Relaxed surfaces of SeSc2N2Zr (P-3m1)

Miller indices refer to the conventional cell with roughly a = 3.4 Å, c = 8.6 Å. A slab's termination, or an adsorbate's site, needn't be the most stable one. Unless it was free, the lattice is the bulk crystal's, which may come from another functional.

A (01-12) slab (10 N, 10 Sc, 5 Se and 5 Zr atoms), relaxed in r2SCAN:
30
Lattice="3.361 0 0 0 10.4434 0 0 0 25.1781" pbc="T T F"
Se 0 10.389 7.296
Sc 1.68 2.215 7.597
N 0 3.626 7.737
N 0 6.886 7.934
Zr 1.68 5.274 8.014
Sc 1.68 8.317 8.005
Sc 0 3.742 10.004
Se 1.68 1.591 10.092
N 1.68 5.223 10.178
N 1.68 8.516 10.198
Zr 0 6.853 10.255
Sc 0 9.941 10.355
Sc 1.68 5.379 12.374
Se 0 3.245 12.589
N 0 6.83 12.617
Zr 1.68 8.467 12.589
N 0 10.103 12.561
Sc 1.68 1.111 12.804
Sc 0 6.992 14.823
Zr 0 10.08 14.923
N 1.68 1.266 15
N 1.68 8.417 14.98
Se 1.68 4.898 15.086
Sc 0 2.748 15.174
Zr 1.68 1.216 17.164
Sc 1.68 8.616 17.173
N 0 10.048 17.244
N 0 2.864 17.441
Sc 1.68 4.275 17.581
Se 0 6.545 17.882

A (01-13) slab (24 N, 24 Sc, 12 Se and 12 Zr atoms), relaxed in r2SCAN:
72
Lattice="6.7219 0 0 -1.6805 12.3055 0 0 0 27.3052" pbc="T T F"
Se 5.041 11.852 7.111
Sc -0.08 10.162 8.229
Sc 3.443 10.16 8.226
N 1.678 8.83 8.368
N 5.043 8.775 8.481
N 1.673 5.601 8.849
Zr 0.025 7.243 8.806
Zr 3.336 7.247 8.809
N 5.048 5.601 8.859
Sc -0.003 4.187 8.985
Sc 3.363 4.201 8.999
Se 1.706 1.988 9.202
Se 5.016 1.988 9.198
Sc -0.001 0.055 10.06
Sc 3.363 0.081 10.211
N -0.006 10.895 10.308
N 3.367 10.896 10.309
Zr 1.685 9.27 10.667
Zr 5.038 9.277 10.715
N -0.004 7.655 10.931
N 3.366 7.656 10.937
Sc 5.037 6.168 11.048
Sc 1.685 6.174 11.051
Se 0.001 4.088 11.548
Se 3.36 4.093 11.56
Sc 1.668 2.064 12.169
Sc 5.053 2.064 12.171
N -0.001 0.635 12.289
N 3.362 0.631 12.304
Zr -0.014 11.334 12.651
Zr 3.376 11.334 12.653
Sc 0.006 8.255 13.046
Sc 3.355 8.252 13.043
N 1.682 9.736 12.979
N 5.041 9.726 12.998
Se 1.678 6.196 13.653
Se 5.044 6.196 13.653
N 1.681 2.667 14.307
N 5.04 2.657 14.326
Sc -0.006 4.137 14.259
Sc 3.367 4.141 14.262
Zr 0.014 1.059 14.655
Zr 3.346 1.058 14.652
N 0.001 11.757 15.016
N 3.36 11.762 15.001
Sc 1.668 10.328 15.135
Sc 5.053 10.329 15.136
Se 3.362 8.3 15.746
Se -0.001 8.304 15.758
Sc 1.685 6.225 16.257
Sc 5.037 6.218 16.254
N 0.004 4.738 16.374
N 3.356 4.736 16.368
Zr 1.684 3.116 16.59
Zr 5.037 3.123 16.638
N 0.006 1.498 16.997
N 3.355 1.496 16.997
Sc 5.04 0.006 17.094
Sc 1.682 0.032 17.245
Se 1.706 10.404 18.107
Se 5.016 10.405 18.104
Sc 0.003 8.206 18.32
Sc 3.359 8.191 18.307
N 1.673 6.791 18.446
Zr -0.025 5.149 18.499
Zr 3.385 5.146 18.496
N 5.049 6.791 18.456
N 1.679 3.618 18.824
N 5.044 3.562 18.937
Sc 0.08 2.23 19.076
Sc 3.279 2.232 19.08
Se 1.681 0.541 20.195
